Relaxed structures: Im-3m Nb(110) on Pm-3m HoMg(110)

8 cells of Nb(110) on 3 of HoMg(110), with [001] along [1-11]; the film is strained by −1.1% and −1.1% in the plane and +1.9% along its normal. The learned potential PET-MAD placed the film on the substrate, for up to three pairs of terminations. DFT then relaxed up to 6 Å on each side of the interface, with the rest of the substrate held and the rest of the film rigid, and the same atoms of each slab alone.

The interface (Ho15Mg15Nb40), relaxed in r2SCAN+rVV10:
70
Lattice="3.7637 5.3226 0 -7.5273 5.3226 0 0 0 35.84" pbc="T T F"
Mg -1.883 2.651 6.508
Mg -5.647 7.974 6.508
Mg -1.883 7.974 6.508
Ho -3.764 5.312 6.664
Ho 0 5.312 6.664
Ho -3.764 10.634 6.664
Ho -0.005 2.66 9.191
Ho -3.769 7.982 9.191
Ho -0.005 7.982 9.191
Mg -5.646 5.323 9.277
Mg -1.882 5.323 9.277
Mg 1.882 5.323 9.277
Ho 0 0 11.92
Mg -1.882 2.661 11.92
Mg 1.882 2.661 11.92
Ho -3.764 5.323 11.92
Ho 0 5.323 11.92
Mg -1.882 7.984 11.92
Mg -1.853 5.342 14.534
Mg 1.853 5.324 14.532
Ho -3.74 2.692 14.569
Ho -0.023 2.652 14.568
Mg -5.643 5.336 14.603
Ho -3.762 7.999 14.588
Ho 3.654 5.214 17.22
Ho 0.005 5.356 17.214
Ho -3.654 5.489 17.219
Mg 1.65 2.604 17.334
Mg -1.872 2.696 17.332
Mg -1.651 8.109 17.339
Nb 0.072 1.458 19.891
Nb -3.78 3.965 19.894
Nb -0.954 4.068 19.945
Nb 1.929 4.141 19.939
Nb -1.882 6.604 19.945
Nb 0.992 6.663 19.942
Nb -4.676 6.716 19.957
Nb -2.783 9.384 19.963
Nb -1.858 2.712 22.243
Nb 0.983 2.715 22.243
Nb -0.929 8.035 22.244
Nb -5.618 5.38 22.271
Nb -2.815 5.367 22.272
Nb 0.025 5.373 22.276
Nb 2.868 5.384 22.271
Nb -3.736 8.041 22.27
Nb 0.026 1.384 24.597
Nb -3.738 4.045 24.597
Nb -0.915 4.045 24.597
Nb 1.908 4.045 24.597
Nb -4.678 6.707 24.597
Nb -1.856 6.707 24.597
Nb 0.967 6.707 24.597
Nb -2.797 9.368 24.597
Nb -1.858 2.713 26.978
Nb 0.965 2.713 26.978
Nb -5.621 5.375 26.978
Nb -2.799 5.375 26.978
Nb 0.024 5.375 26.978
Nb 2.847 5.375 26.978
Nb -3.739 8.036 26.978
Nb -0.917 8.036 26.978
Nb 0.024 1.381 29.235
Nb -3.739 4.042 29.235
Nb -0.917 4.042 29.235
Nb 1.906 4.042 29.235
Nb -4.68 6.703 29.235
Nb -1.858 6.703 29.235
Nb 0.965 6.703 29.235
Nb -2.798 9.365 29.235

The strained slab of Im-3m Nb(110) alone (Nb40), relaxed in r2SCAN+rVV10:
40
Lattice="3.7637 5.3226 0 -7.5273 5.3226 0 0 0 22.4" pbc="T T F"
Nb 0.027 1.389 6.592
Nb -3.737 4.05 6.592
Nb -0.914 4.05 6.592
Nb 1.908 4.05 6.592
Nb -4.678 6.711 6.592
Nb -1.855 6.711 6.592
Nb 0.967 6.711 6.592
Nb -2.796 9.373 6.592
Nb -1.855 2.72 8.85
Nb 0.968 2.72 8.85
Nb -5.618 5.381 8.85
Nb -2.795 5.381 8.85
Nb 0.027 5.381 8.85
Nb 2.85 5.381 8.85
Nb -3.736 8.042 8.85
Nb -0.914 8.042 8.85
Nb 0.028 1.389 11.197
Nb -3.736 4.051 11.197
Nb -0.913 4.051 11.197
Nb 1.909 4.051 11.197
Nb -4.677 6.712 11.197
Nb -1.854 6.712 11.197
Nb 0.969 6.712 11.197
Nb -2.795 9.373 11.197
Nb -1.856 2.719 13.578
Nb 0.967 2.719 13.578
Nb -5.62 5.38 13.578
Nb -2.797 5.38 13.578
Nb 0.026 5.38 13.578
Nb 2.849 5.38 13.578
Nb -3.738 8.041 13.578
Nb -0.915 8.041 13.578
Nb 0.026 1.386 15.836
Nb -3.738 4.047 15.836
Nb -0.915 4.047 15.836
Nb 1.908 4.047 15.836
Nb -4.679 6.708 15.836
Nb -1.856 6.708 15.836
Nb 0.967 6.708 15.836
Nb -2.797 9.37 15.836
